Relaxed structures from a DFT study of N at the coincidence interface of Ir(111) with N-terminated WC-type TaN(0001)

They can include metastable forms and reference structures, such as a clean host or a free molecule. Learned potentials proposed many of the starting structures, and made any amorphous part.

A periodic cell (Ir93N53Ta39), relaxed in r2SCAN with the first 42 atoms held:
185
Lattice="10.8748 0 0 -5.4374 9.4178 0 -0.4424 0.3898 22.8331" pbc="T T T"
Ta 2.518 2.429 19.241
Ta 5.437 3.144 19.211
Ta 8.373 3.817 19.227
Ta 0.431 4.548 19.25
Ta 3.359 5.335 19.235
Ta 6.307 6.026 19.199
Ta -1.634 6.714 19.235
Ta -3.7 8.926 19.242
Ta 7.546 0.942 19.285
Ta -0.363 1.655 19.287
Ta 1.271 7.481 19.29
Ta 4.24 8.224 19.278
Ta -0.823 9.672 19.267
N 5.052 4.891 20.339
N -2.933 5.482 20.339
N 4.171 2.059 20.404
N 7.041 2.669 20.366
N -0.926 3.288 20.415
N 2.119 4.188 20.413
N -0.013 6.172 20.416
N 3.01 7.044 20.401
N 6.004 7.678 20.366
N -2.02 8.349 20.378
N 9.274 0.473 20.512
N 1.413 1.151 20.454
N 0.789 9.212 20.477
Ir 5.238 0.463 22.201
Ir -0.283 5.341 22.249
Ir -0.427 0.524 22.306
Ir 2.227 0.54 22.324
Ir 7.886 0.484 22.339
Ir 3.841 2.701 22.312
Ir 6.597 2.845 22.31
Ir -1.568 2.986 22.341
Ir 2.414 5.045 22.276
Ir 5.122 5.132 22.324
Ir -3.023 5.276 22.327
Ir 3.671 7.456 22.255
Ir -4.503 7.576 22.338
Ir -1.763 7.695 22.265
Ir 1.035 7.58 22.386
Ir 1.052 2.857 22.463
Ir 6.937 4.038 1.648
Ir -1.246 8.751 1.639
Ir 2.863 1.65 1.704
Ir 0.118 1.691 1.713
Ir 5.603 1.654 1.653
Ir 8.316 1.705 1.673
Ir 1.487 4.046 1.696
Ir 4.222 3.991 1.661
Ir -1.227 4.088 1.679
Ir 2.837 6.347 1.66
Ir -2.611 6.414 1.652
Ir 0.104 6.412 1.672
Ir 5.541 6.363 1.656
Ir -3.999 8.729 1.678
Ir 1.501 8.748 1.674
Ir 4.201 8.725 1.678
Ir 1.487 0.884 3.89
Ir 4.22 0.882 3.869
Ir 6.93 0.888 3.878
Ir 9.632 0.9 3.9
Ir 2.858 3.224 3.87
Ir 5.573 3.233 3.872
Ir 0.122 3.258 3.892
Ir 8.275 3.251 3.875
Ir -1.245 5.614 3.888
Ir 1.493 5.59 3.887
Ir 4.207 5.584 3.864
Ir 6.913 5.598 3.877
Ir 2.852 7.949 3.867
Ir 5.552 7.948 3.892
Ir -2.584 7.962 3.882
Ir 0.142 7.964 3.897
Ir 0.129 0.111 6.084
Ir 2.853 0.118 6.104
Ir -1.247 2.471 6.119
Ir 1.483 2.458 6.109
Ir 4.21 2.456 6.114
Ir 6.92 2.457 6.112
Ir -2.609 4.823 6.101
Ir 0.105 4.83 6.086
Ir 2.851 4.81 6.086
Ir 5.562 4.803 6.099
Ir -3.947 7.176 6.087
Ir -1.236 7.178 6.084
Ir 1.49 7.165 6.099
Ir 4.214 7.155 6.083
Ir 0.14 9.517 6.115
Ir 2.847 9.507 6.103
Ir 1.459 4.074 8.188
Ir 8.235 1.645 8.33
Ir 0.066 1.675 8.306
Ir 2.857 1.692 8.336
Ir 5.577 1.665 8.345
Ir 4.213 4.001 8.333
Ir 6.901 4.024 8.316
Ir -1.304 4.077 8.341
Ir 2.857 6.341 8.311
Ir 5.586 6.342 8.309
Ir -2.551 6.437 8.317
Ir 0.126 6.421 8.293
Ir 4.213 8.694 8.294
Ir -3.946 8.77 8.297
Ir -1.189 8.771 8.321
Ir 1.501 8.647 8.364
N 1.306 4.069 10.076
Ir -2.529 8.074 10.434
Ir 6.858 0.592 10.546
Ir 9.555 0.772 10.462
Ir 1.403 0.937 10.456
Ir 4.242 0.966 10.489
Ir 7.876 3.051 10.532
Ir -0.304 3.202 10.55
Ir 4.44 5.401 10.514
Ir 7.131 5.62 10.518
Ir -1.002 5.943 10.515
Ir 2.974 7.727 10.47
Ir 5.634 7.904 10.451
Ir 2.844 3.227 10.742
N 4.249 1.959 12.262
N 7.119 2.694 12.319
N 5.017 4.824 12.322
N -2.95 5.539 12.349
N -0.008 6.235 12.252
N 2.917 7.073 12.331
N 0.885 9.203 12.284
N 9.285 0.515 12.417
N 1.279 1.151 12.428
N -0.744 3.35 12.43
N 2.168 4.052 12.425
N 5.848 7.777 12.42
N -2.138 8.398 12.362
Ta 4.62 0.229 13.447
Ta 1.231 7.481 13.445
Ta 7.541 0.978 13.488
Ta 2.564 2.394 13.515
Ta 5.461 3.137 13.487
Ta 8.398 3.845 13.496
Ta 0.471 4.614 13.511
Ta 3.362 5.342 13.49
Ta 6.27 6.023 13.483
Ta -1.643 6.726 13.471
Ta 4.177 8.213 13.527
Ta -3.732 8.918 13.546
Ta -0.386 1.696 13.567
N 9.214 0.477 15.011
N 1.291 1.203 15.016
N 4.207 1.918 14.961
N 7.131 2.638 14.971
N -0.812 3.368 15.008
N 2.125 4.114 14.999
N 5.041 4.835 14.963
N -2.9 5.529 14.965
N 0.024 6.273 14.961
N 2.941 7.006 14.98
N 5.873 7.718 14.998
N -2.06 8.438 14.976
N 0.843 9.169 14.954
Ta 7.548 0.952 16.387
Ta -0.392 1.68 16.411
Ta 2.536 2.412 16.386
Ta 5.458 3.129 16.355
Ta 8.39 3.846 16.37
Ta 0.442 4.581 16.379
Ta 3.364 5.313 16.37
Ta 6.298 6.028 16.358
Ta -1.645 6.75 16.36
Ta 1.274 7.482 16.37
Ta 4.201 8.204 16.393
Ta -3.733 8.926 16.387
Ta -0.811 9.65 16.366
N 5.032 4.829 17.739
N -2.899 5.538 17.741
N 9.232 0.468 17.816
N 1.29 1.199 17.786
N 4.206 1.927 17.766
N 7.128 2.626 17.762
N -0.814 3.358 17.779
N 2.102 4.108 17.768
N 0.028 6.27 17.778
N 2.935 7.006 17.781
N 5.886 7.722 17.764
N -2.048 8.447 17.764
N 0.857 9.167 17.804

A periodic cell (Ir93N53Ta39), relaxed in r2SCAN with the first 42 atoms held:
185
Lattice="10.8748 0 0 -5.4374 9.4178 0 -0.4424 0.3898 22.8331" pbc="T T T"
Ta 2.518 2.429 19.241
Ta 5.437 3.144 19.211
Ta 8.373 3.817 19.227
Ta 0.431 4.548 19.25
Ta 3.359 5.335 19.235
Ta 6.307 6.026 19.199
Ta -1.634 6.714 19.235
Ta -3.7 8.926 19.242
Ta 7.546 0.942 19.285
Ta -0.363 1.655 19.287
Ta 1.271 7.481 19.29
Ta 4.24 8.224 19.278
Ta -0.823 9.672 19.267
N 5.052 4.891 20.339
N -2.933 5.482 20.339
N 4.171 2.059 20.404
N 7.041 2.669 20.366
N -0.926 3.288 20.415
N 2.119 4.188 20.413
N -0.013 6.172 20.416
N 3.01 7.044 20.401
N 6.004 7.678 20.366
N -2.02 8.349 20.378
N 9.274 0.473 20.512
N 1.413 1.151 20.454
N 0.789 9.212 20.477
Ir 5.238 0.463 22.201
Ir -0.283 5.341 22.249
Ir -0.427 0.524 22.306
Ir 2.227 0.54 22.324
Ir 7.886 0.484 22.339
Ir 3.841 2.701 22.312
Ir 6.597 2.845 22.31
Ir -1.568 2.986 22.341
Ir 2.414 5.045 22.276
Ir 5.122 5.132 22.324
Ir -3.023 5.276 22.327
Ir 3.671 7.456 22.255
Ir -4.503 7.576 22.338
Ir -1.763 7.695 22.265
Ir 1.035 7.58 22.386
Ir 1.052 2.857 22.463
Ir 6.933 4.042 1.649
Ir -1.252 8.758 1.637
Ir 0.112 1.696 1.713
Ir 2.857 1.654 1.699
Ir 5.599 1.66 1.654
Ir 8.31 1.709 1.675
Ir 4.217 3.995 1.662
Ir -1.233 4.092 1.679
Ir 1.48 4.051 1.697
Ir -2.615 6.42 1.656
Ir 0.099 6.418 1.671
Ir 2.833 6.351 1.663
Ir 5.532 6.366 1.66
Ir -4.005 8.74 1.679
Ir 4.195 8.732 1.681
Ir 1.497 8.753 1.674
Ir 1.477 0.905 3.909
Ir 4.209 0.892 3.868
Ir 6.921 0.898 3.879
Ir 9.625 0.906 3.903
Ir 2.844 3.236 3.873
Ir 5.565 3.243 3.874
Ir 0.109 3.269 3.893
Ir 8.268 3.263 3.88
Ir -1.256 5.625 3.89
Ir 1.48 5.598 3.887
Ir 4.195 5.591 3.876
Ir 6.906 5.606 3.875
Ir -2.6 7.97 3.879
Ir 0.126 7.978 3.883
Ir 2.845 7.957 3.87
Ir 5.549 7.957 3.883
Ir 0.107 0.112 6.103
Ir 2.839 0.119 6.1
Ir 5.565 0.11 6.111
Ir -1.259 2.478 6.115
Ir 1.46 2.467 6.107
Ir 4.199 2.453 6.09
Ir 6.915 2.471 6.115
Ir -2.616 4.834 6.116
Ir 0.102 4.836 6.099
Ir 2.822 4.812 6.094
Ir 5.553 4.811 6.108
Ir -3.954 7.186 6.083
Ir -1.239 7.195 6.087
Ir 1.475 7.179 6.09
Ir 4.199 7.167 6.095
Ir 2.834 9.518 6.111
Ir 0.049 1.69 8.321
Ir 2.828 1.708 8.318
Ir 5.566 1.679 8.344
Ir 8.225 1.663 8.34
Ir 1.384 4.02 8.298
Ir 4.179 3.982 8.281
Ir 6.886 4.037 8.338
Ir 2.8 6.31 8.254
Ir 0.125 6.41 8.281
Ir 5.592 6.355 8.314
Ir -2.545 6.458 8.321
Ir 1.453 8.703 8.344
Ir 4.2 8.71 8.306
Ir -3.957 8.768 8.3
Ir -1.208 8.793 8.323
Ir -1.31 4.091 8.362
N 2.931 5.866 10.149
Ir -2.516 8.116 10.446
Ir 9.559 0.794 10.475
Ir 1.43 0.979 10.457
Ir 4.196 1.118 10.508
Ir 7.981 3.104 10.537
Ir -0.116 3.292 10.493
Ir 2.598 3.376 10.495
Ir 4.658 5.158 10.528
Ir 7.214 5.668 10.535
Ir -0.927 5.934 10.502
Ir 2.913 7.792 10.483
Ir 5.628 7.934 10.456
Ir 6.864 0.668 10.556
N 0.012 6.27 12.245
N 4.259 1.919 12.317
N 7.152 2.682 12.307
N 2.188 4.052 12.34
N 0.908 9.216 12.288
N 9.301 0.519 12.427
N 1.308 1.161 12.43
N -0.699 3.315 12.379
N 5.036 4.76 12.381
N -2.927 5.548 12.36
N 2.958 7.123 12.382
N 5.87 7.784 12.422
N -2.112 8.399 12.368
Ta 1.247 7.478 13.443
Ta 7.564 0.975 13.492
Ta 2.575 2.396 13.498
Ta 5.491 3.111 13.505
Ta 8.424 3.841 13.486
Ta 0.484 4.606 13.457
Ta 3.356 5.334 13.495
Ta 6.275 6.008 13.487
Ta -1.632 6.717 13.477
Ta 4.203 8.208 13.544
Ta -3.716 8.912 13.544
Ta -0.795 9.633 13.453
Ta -0.364 1.693 13.561
N 9.225 0.475 15.018
N 1.298 1.198 15.014
N 4.217 1.913 14.97
N 7.151 2.635 14.972
N -0.8 3.364 14.993
N 2.127 4.105 14.968
N 5.049 4.824 14.973
N -2.889 5.521 14.965
N 0.035 6.261 14.954
N 2.949 6.998 14.991
N 5.886 7.707 15.003
N -2.051 8.43 14.98
N 0.857 9.165 14.96
Ta 7.558 0.949 16.39
Ta -0.383 1.677 16.408
Ta 2.542 2.407 16.378
Ta 5.466 3.124 16.36
Ta 8.4 3.843 16.367
Ta 0.448 4.576 16.365
Ta 3.369 5.308 16.366
Ta 6.305 6.022 16.36
Ta -1.636 6.744 16.36
Ta 1.282 7.476 16.371
Ta 4.209 8.2 16.399
Ta -3.725 8.921 16.387
Ta -0.804 9.646 16.369
N 5.035 4.826 17.74
N -2.893 5.534 17.741
N 9.237 0.467 17.817
N 1.296 1.198 17.783
N 4.208 1.924 17.766
N 7.135 2.624 17.763
N -0.808 3.357 17.775
N 2.106 4.105 17.762
N 0.032 6.265 17.775
N 2.938 7.002 17.782
N 5.892 7.719 17.765
N -2.043 8.444 17.764
N 0.862 9.165 17.805

A periodic cell (Ir92N53Ta39), relaxed in r2SCAN with the first 42 atoms held:
184
Lattice="10.8748 0 0 -5.4374 9.4178 0 -0.4424 0.3898 22.8331" pbc="T T T"
Ta 2.518 2.429 19.241
Ta 5.437 3.144 19.211
Ta 8.373 3.817 19.227
Ta 0.431 4.548 19.25
Ta 3.359 5.335 19.235
Ta 6.307 6.026 19.199
Ta -1.634 6.714 19.235
Ta -3.7 8.926 19.242
Ta 7.546 0.942 19.285
Ta -0.363 1.655 19.287
Ta 1.271 7.481 19.29
Ta 4.24 8.224 19.278
Ta -0.823 9.672 19.267
N 5.052 4.891 20.339
N -2.933 5.482 20.339
N 4.171 2.059 20.404
N 7.041 2.669 20.366
N -0.926 3.288 20.415
N 2.119 4.188 20.413
N -0.013 6.172 20.416
N 3.01 7.044 20.401
N 6.004 7.678 20.366
N -2.02 8.349 20.378
N 9.274 0.473 20.512
N 1.413 1.151 20.454
N 0.789 9.212 20.477
Ir 5.238 0.463 22.201
Ir -0.283 5.341 22.249
Ir -0.427 0.524 22.306
Ir 2.227 0.54 22.324
Ir 7.886 0.484 22.339
Ir 3.841 2.701 22.312
Ir 6.597 2.845 22.31
Ir -1.568 2.986 22.341
Ir 2.414 5.045 22.276
Ir 5.122 5.132 22.324
Ir -3.023 5.276 22.327
Ir 3.671 7.456 22.255
Ir -4.503 7.576 22.338
Ir -1.763 7.695 22.265
Ir 1.035 7.58 22.386
Ir 1.052 2.857 22.463
Ir -1.254 8.745 1.641
Ir 2.855 1.644 1.709
Ir 5.599 1.648 1.655
Ir 0.112 1.684 1.72
Ir 8.308 1.697 1.673
Ir 1.48 4.041 1.7
Ir 4.216 3.985 1.663
Ir 6.933 4.032 1.651
Ir -1.234 4.08 1.682
Ir 2.833 6.342 1.665
Ir -2.616 6.405 1.662
Ir 0.1 6.406 1.677
Ir 5.53 6.357 1.663
Ir -4.005 8.723 1.69
Ir 1.496 8.74 1.683
Ir 4.193 8.718 1.685
Ir 1.477 0.887 3.908
Ir 4.21 0.875 3.874
Ir 6.914 0.879 3.891
Ir 9.62 0.89 3.905
Ir 2.845 3.217 3.88
Ir 5.56 3.226 3.882
Ir 8.263 3.243 3.886
Ir 0.112 3.253 3.893
Ir -1.257 5.6 3.901
Ir 1.483 5.578 3.903
Ir 4.19 5.569 3.885
Ir 6.902 5.585 3.877
Ir -2.597 7.95 3.887
Ir 2.831 7.933 3.889
Ir 5.54 7.928 3.899
Ir 0.128 7.953 3.902
Ir -1.255 2.441 6.098
Ir 1.464 2.448 6.119
Ir 4.195 2.448 6.118
Ir 6.91 2.448 6.119
Ir -2.612 4.808 6.132
Ir 0.1 4.803 6.114
Ir 2.819 4.793 6.126
Ir 5.546 4.786 6.115
Ir 1.47 7.147 6.122
Ir 4.192 7.136 6.099
Ir -3.96 7.155 6.103
Ir -1.251 7.163 6.076
Ir -5.324 9.503 6.084
Ir -2.604 9.512 6.104
Ir 0.12 9.504 6.13
Ir 2.834 9.491 6.112
Ir 8.219 1.638 8.33
Ir 0.062 1.654 8.305
Ir 2.834 1.676 8.328
Ir -1.294 3.994 8.336
Ir 4.165 3.979 8.344
Ir 0.166 6.331 8.334
Ir 5.58 6.321 8.333
Ir 4.198 8.671 8.302
Ir -3.987 8.761 8.284
Ir -1.186 8.786 8.337
Ir 5.569 1.663 8.365
Ir 1.395 4.02 8.363
Ir 6.881 4.002 8.354
Ir -2.593 6.349 8.357
Ir 2.82 6.305 8.36
Ir 1.523 8.662 8.368
N -1.133 7.138 9.534
Ir 9.56 0.786 10.47
Ir 1.417 0.931 10.459
Ir 4.2 1.131 10.517
Ir 7.997 3.104 10.528
Ir -0.133 3.177 10.479
Ir 2.631 3.332 10.529
Ir 4.356 5.402 10.509
Ir 7.023 5.601 10.548
Ir 2.962 7.768 10.481
Ir 5.627 7.915 10.458
Ir -2.586 8.101 10.496
Ir 6.861 0.637 10.559
N 4.262 1.944 12.313
N 7.154 2.699 12.292
N 2.163 4.082 12.307
N 5.031 4.825 12.295
N -2.927 5.574 12.311
N 2.944 7.118 12.34
N 0.909 9.237 12.303
N 9.286 0.534 12.42
N 1.309 1.188 12.425
N -0.694 3.364 12.354
N 0.037 6.302 12.378
N 5.852 7.767 12.425
N -2.122 8.408 12.383
Ta 0.478 4.648 13.438
Ta 1.249 7.497 13.447
Ta 4.64 0.242 13.461
Ta 7.56 1.012 13.487
Ta -0.373 1.71 13.548
Ta 2.587 2.428 13.483
Ta 5.483 3.157 13.477
Ta 8.425 3.873 13.458
Ta 3.377 5.349 13.453
Ta 6.292 6.024 13.469
Ta -1.601 6.733 13.455
Ta 4.213 8.23 13.539
Ta -3.724 8.946 13.541
N -2.884 5.539 14.95
N 9.229 0.495 15.008
N 1.298 1.217 15.005
N 4.219 1.938 14.962
N 7.147 2.659 14.96
N -0.801 3.382 14.98
N 2.136 4.127 14.953
N 5.051 4.841 14.95
N 0.038 6.281 15.004
N 2.958 7.015 14.977
N 5.887 7.73 14.996
N -2.05 8.459 14.982
N 0.856 9.185 14.964
Ta 5.467 3.14 16.35
Ta 7.558 0.964 16.385
Ta -0.384 1.692 16.402
Ta 2.543 2.423 16.371
Ta 8.399 3.857 16.356
Ta 0.451 4.589 16.365
Ta 3.373 5.321 16.355
Ta 6.307 6.036 16.351
Ta -1.636 6.761 16.36
Ta 1.285 7.49 16.378
Ta 4.212 8.213 16.394
Ta -3.725 8.937 16.385
Ta -0.804 9.663 16.369
N 5.037 4.835 17.734
N -2.893 5.542 17.736
N 9.238 0.475 17.814
N 1.296 1.208 17.781
N 4.208 1.936 17.764
N 7.135 2.635 17.758
N -0.81 3.366 17.772
N 2.109 4.114 17.759
N 0.033 6.272 17.779
N 2.943 7.009 17.781
N 5.892 7.726 17.763
N -2.043 8.453 17.764
N 0.864 9.175 17.806

A slab (Ir93N53Ta39), relaxed in r2SCAN with the first 42 atoms held:
185
Lattice="10.8748 0 0 -5.4374 9.4178 0 0 0 33.91" pbc="T T F"
Ta 2.518 2.429 13.333
Ta 5.437 3.144 13.303
Ta 8.373 3.817 13.319
Ta 0.431 4.548 13.342
Ta 3.359 5.335 13.327
Ta 6.307 6.026 13.291
Ta -1.634 6.714 13.327
Ta -3.7 8.926 13.334
Ta 4.614 0.254 13.359
Ta 7.546 0.942 13.377
Ta -0.363 1.655 13.379
Ta 1.271 7.481 13.382
Ta 4.24 8.224 13.37
N 5.052 4.891 14.431
N -2.933 5.482 14.431
N 1.413 1.151 14.546
N 4.171 2.059 14.496
N 7.041 2.669 14.458
N -0.926 3.288 14.507
N 2.119 4.188 14.505
N -0.013 6.172 14.508
N 3.01 7.044 14.493
N 6.004 7.678 14.458
N -2.02 8.349 14.47
N 9.274 0.473 14.604
N 0.789 9.212 14.569
Ir 5.238 0.463 16.293
Ir -0.283 5.341 16.341
Ir 3.671 7.456 16.347
Ir 2.227 0.54 16.417
Ir 7.886 0.484 16.431
Ir 10.448 0.524 16.398
Ir 3.841 2.701 16.404
Ir 6.597 2.845 16.402
Ir -1.568 2.986 16.433
Ir 2.414 5.045 16.368
Ir 5.122 5.132 16.416
Ir -3.023 5.276 16.419
Ir 6.372 7.576 16.43
Ir -1.763 7.695 16.357
Ir 1.035 7.58 16.478
Ir 1.052 2.857 16.555
N 9.225 0.482 6.527
N 1.278 1.204 6.517
N 4.205 1.928 6.51
N 7.135 2.653 6.512
N -0.811 3.378 6.517
N 2.118 4.103 6.511
N 5.044 4.825 6.499
N -2.903 5.549 6.502
N 0.025 6.276 6.518
N 2.954 7.001 6.521
N 5.879 7.722 6.51
N -2.07 8.446 6.514
N 0.858 9.173 6.527
Ta 4.619 0.231 7.511
Ta 7.551 0.958 7.52
Ta -0.394 1.684 7.52
Ta 2.531 2.404 7.507
Ta 5.458 3.126 7.494
Ta 8.392 3.853 7.498
Ta 0.45 4.578 7.508
Ta 3.372 5.303 7.5
Ta 6.297 6.027 7.487
Ta -1.646 6.751 7.5
Ta 1.283 7.479 7.519
Ta 4.206 8.208 7.516
Ta -3.746 8.929 7.505
N 9.227 0.471 9.108
N 1.277 1.196 9.098
N 4.204 1.915 9.089
N 7.136 2.631 9.09
N -0.808 3.36 9.096
N 2.111 4.094 9.09
N 5.038 4.82 9.076
N -2.897 5.538 9.078
N 0.032 6.268 9.096
N 2.949 7.002 9.1
N 5.878 7.726 9.088
N -2.06 8.442 9.091
N 0.866 9.162 9.107
Ta 5.459 3.126 10.446
Ta 6.299 6.028 10.439
Ta 4.627 0.231 10.468
Ta 7.555 0.95 10.481
Ta -0.391 1.675 10.481
Ta 2.531 2.406 10.463
Ta 8.392 3.844 10.452
Ta 0.442 4.574 10.465
Ta 3.365 5.307 10.454
Ta -1.644 6.749 10.454
Ta 1.28 7.477 10.481
Ta 4.209 8.203 10.474
Ta -3.736 8.926 10.46
N 5.034 4.828 11.832
N -2.899 5.535 11.834
N 9.237 0.465 11.908
N 1.288 1.196 11.873
N 4.203 1.928 11.864
N 7.131 2.625 11.857
N -0.815 3.352 11.87
N 2.103 4.104 11.861
N 0.027 6.265 11.88
N 2.942 7.003 11.88
N 5.889 7.721 11.854
N -2.052 8.447 11.861
N 0.86 9.167 11.909
Ir 2.423 2.052 18.637
Ir 5.155 2.053 18.586
Ir 7.866 2.094 18.605
Ir 1.046 4.441 18.625
Ir 3.782 4.391 18.59
Ir 6.494 4.43 18.582
Ir -1.672 4.474 18.61
Ir 2.399 6.744 18.591
Ir -3.05 6.807 18.594
Ir -0.338 6.805 18.605
Ir 5.098 6.754 18.591
Ir -4.44 9.128 18.623
Ir -1.696 9.146 18.575
Ir 1.051 9.143 18.603
Ir 3.756 9.119 18.609
Ir -0.324 2.085 18.653
Ir 1.045 1.294 20.842
Ir 3.769 1.284 20.813
Ir 6.479 1.282 20.814
Ir 9.192 1.285 20.829
Ir 2.411 3.637 20.814
Ir 5.128 3.635 20.815
Ir 7.838 3.642 20.814
Ir -0.314 3.659 20.834
Ir -1.68 6.004 20.829
Ir 1.049 5.994 20.83
Ir 3.755 5.987 20.815
Ir 6.472 5.99 20.815
Ir -3.033 8.349 20.825
Ir 2.395 8.348 20.809
Ir 5.1 8.344 20.825
Ir -0.313 8.353 20.834
Ir 2.412 0.499 23.04
Ir 5.129 0.494 23.044
Ir 7.838 0.495 23.043
Ir 6.476 2.861 23.044
Ir 2.386 5.218 23.049
Ir 5.12 5.21 23.049
Ir 7.842 5.215 23.045
Ir 3.764 7.561 23.035
Ir 6.493 7.566 23.031
Ir 10.557 0.495 23.063
Ir 1.052 2.852 23.062
Ir 3.76 2.855 23.052
Ir 9.193 2.857 23.052
Ir -0.317 5.205 23.061
Ir -1.678 7.573 23.067
Ir 1.037 7.568 23.071
Ir -0.304 2.072 25.226
Ir 7.808 2.067 25.233
Ir -1.66 4.435 25.234
Ir 3.758 4.431 25.237
Ir -3.027 6.792 25.235
Ir 5.1 6.763 25.242
Ir -4.385 9.147 25.224
Ir 3.754 9.13 25.218
Ir 2.421 2.086 25.262
Ir 5.115 2.076 25.275
Ir 6.443 4.409 25.277
Ir 1.054 4.461 25.299
Ir -0.317 6.782 25.292
Ir 2.36 6.767 25.295
Ir -1.641 9.118 25.282
Ir 1.01 9.092 25.296
Ir 3.792 1.248 27.377
Ir 1.058 1.287 27.414
Ir 6.431 1.284 27.384
Ir 9.2 1.309 27.413
Ir -0.399 3.593 27.399
Ir 7.836 3.612 27.384
Ir -1.801 5.918 27.377
Ir 6.486 6.051 27.386
Ir -3.072 8.344 27.387
Ir 5.138 8.354 27.414
Ir 2.492 8.479 27.388
Ir 2.312 3.589 27.489
Ir 3.765 6.1 27.485
N 2.976 4.879 28.574

A slab (Ir93N53Ta39), relaxed in r2SCAN with the first 42 atoms held:
185
Lattice="10.8748 0 0 -5.4374 9.4178 0 0 0 33.91" pbc="T T F"
Ta 2.518 2.429 13.333
Ta 5.437 3.144 13.303
Ta 8.373 3.817 13.319
Ta 0.431 4.548 13.342
Ta 3.359 5.335 13.327
Ta 6.307 6.026 13.291
Ta -1.634 6.714 13.327
Ta -3.7 8.926 13.334
Ta 4.614 0.254 13.359
Ta 7.546 0.942 13.377
Ta -0.363 1.655 13.379
Ta 1.271 7.481 13.382
Ta 4.24 8.224 13.37
N 5.052 4.891 14.431
N -2.933 5.482 14.431
N 1.413 1.151 14.546
N 4.171 2.059 14.496
N 7.041 2.669 14.458
N -0.926 3.288 14.507
N 2.119 4.188 14.505
N -0.013 6.172 14.508
N 3.01 7.044 14.493
N 6.004 7.678 14.458
N -2.02 8.349 14.47
N 9.274 0.473 14.604
N 0.789 9.212 14.569
Ir 5.238 0.463 16.293
Ir -0.283 5.341 16.341
Ir 3.671 7.456 16.347
Ir 2.227 0.54 16.417
Ir 7.886 0.484 16.431
Ir 10.448 0.524 16.398
Ir 3.841 2.701 16.404
Ir 6.597 2.845 16.402
Ir -1.568 2.986 16.433
Ir 2.414 5.045 16.368
Ir 5.122 5.132 16.416
Ir -3.023 5.276 16.419
Ir 6.372 7.576 16.43
Ir -1.763 7.695 16.357
Ir 1.035 7.58 16.478
Ir 1.052 2.857 16.555
N 9.226 0.483 6.527
N 1.279 1.205 6.517
N 4.205 1.928 6.51
N 7.135 2.653 6.512
N -0.811 3.379 6.517
N 2.118 4.103 6.511
N 5.044 4.825 6.499
N -2.903 5.549 6.502
N 0.025 6.276 6.518
N 2.954 7.001 6.521
N 5.879 7.722 6.51
N -2.07 8.447 6.513
N 0.858 9.174 6.527
Ta 4.619 0.231 7.51
Ta 7.551 0.957 7.52
Ta -0.394 1.684 7.52
Ta 2.531 2.405 7.506
Ta 5.458 3.126 7.494
Ta 8.393 3.853 7.498
Ta 0.45 4.579 7.508
Ta 3.373 5.303 7.5
Ta 6.297 6.027 7.487
Ta -1.647 6.752 7.499
Ta 1.284 7.479 7.519
Ta 4.206 8.208 7.516
Ta -3.747 8.929 7.505
N 9.227 0.471 9.108
N 1.276 1.196 9.098
N 4.204 1.915 9.088
N 7.136 2.632 9.09
N -0.809 3.36 9.096
N 2.111 4.094 9.09
N 5.038 4.82 9.076
N -2.897 5.538 9.078
N 0.032 6.268 9.096
N 2.949 7.002 9.1
N 5.878 7.726 9.088
N -2.06 8.442 9.091
N 0.866 9.162 9.107
Ta 5.459 3.126 10.446
Ta 6.299 6.028 10.439
Ta 4.627 0.231 10.468
Ta 7.555 0.95 10.481
Ta -0.391 1.675 10.481
Ta 2.531 2.406 10.462
Ta 8.392 3.844 10.452
Ta 0.442 4.574 10.464
Ta 3.365 5.307 10.454
Ta -1.644 6.749 10.454
Ta 1.28 7.476 10.481
Ta 4.209 8.203 10.474
Ta -3.735 8.926 10.46
N 5.034 4.828 11.832
N -2.899 5.535 11.834
N 9.237 0.465 11.908
N 1.288 1.196 11.873
N 4.203 1.928 11.863
N 7.131 2.625 11.857
N -0.815 3.352 11.87
N 2.102 4.104 11.861
N 0.027 6.265 11.88
N 2.942 7.003 11.88
N 5.889 7.721 11.853
N -2.052 8.447 11.861
N 0.861 9.167 11.909
Ir 2.423 2.052 18.636
Ir 5.157 2.051 18.583
Ir 7.868 2.092 18.605
Ir 1.047 4.443 18.623
Ir 3.785 4.389 18.593
Ir 6.497 4.428 18.581
Ir -1.668 4.474 18.607
Ir 2.401 6.745 18.594
Ir -3.052 6.803 18.591
Ir -0.338 6.805 18.605
Ir 5.099 6.755 18.592
Ir -4.439 9.127 18.623
Ir -1.695 9.149 18.571
Ir 1.053 9.142 18.604
Ir 3.758 9.119 18.613
Ir -0.322 2.085 18.655
Ir 1.048 1.29 20.846
Ir 3.769 1.276 20.81
Ir 6.479 1.279 20.814
Ir 9.194 1.289 20.834
Ir 2.413 3.633 20.811
Ir 5.13 3.634 20.815
Ir 7.841 3.643 20.813
Ir -0.312 3.659 20.833
Ir -1.681 6.005 20.828
Ir 1.047 5.994 20.832
Ir 3.758 5.984 20.811
Ir 6.48 5.991 20.813
Ir -3.032 8.348 20.826
Ir 2.396 8.348 20.809
Ir 5.104 8.344 20.828
Ir -0.316 8.352 20.835
Ir 5.131 0.494 23.046
Ir 7.839 0.493 23.044
Ir 3.77 2.86 23.045
Ir 6.482 2.854 23.04
Ir -0.309 5.213 23.049
Ir 5.116 5.203 23.037
Ir 7.83 5.216 23.04
Ir 3.757 7.56 23.045
Ir 6.476 7.565 23.043
Ir 2.409 0.508 23.056
Ir 10.559 0.496 23.068
Ir 9.197 2.85 23.052
Ir 1.055 2.859 23.058
Ir 2.394 5.214 23.05
Ir -1.683 7.578 23.06
Ir 1.038 7.568 23.071
Ir 2.422 2.077 25.244
Ir -1.661 4.436 25.188
Ir -3.019 6.767 25.241
Ir 5.106 6.76 25.225
Ir -4.379 9.145 25.235
Ir 3.756 9.128 25.218
Ir -0.307 2.097 25.257
Ir 5.129 2.071 25.26
Ir 7.837 2.078 25.26
Ir 3.77 4.421 25.27
Ir 6.462 4.407 25.298
Ir 1.028 4.472 25.283
Ir -0.326 6.777 25.3
Ir 2.345 6.773 25.284
Ir -1.641 9.114 25.283
Ir 1.009 9.092 25.302
Ir 9.215 1.23 27.407
Ir 1.095 1.29 27.42
Ir 3.823 1.281 27.378
Ir 6.435 1.294 27.394
Ir 2.454 3.649 27.376
Ir 7.778 3.568 27.45
Ir -1.784 6.014 27.415
Ir 3.729 5.952 27.38
Ir 6.401 6.037 27.385
Ir -3.082 8.33 27.395
Ir 2.514 8.388 27.379
Ir 5.137 8.356 27.413
Ir -0.23 3.59 27.46
N -1.644 4.418 28.464
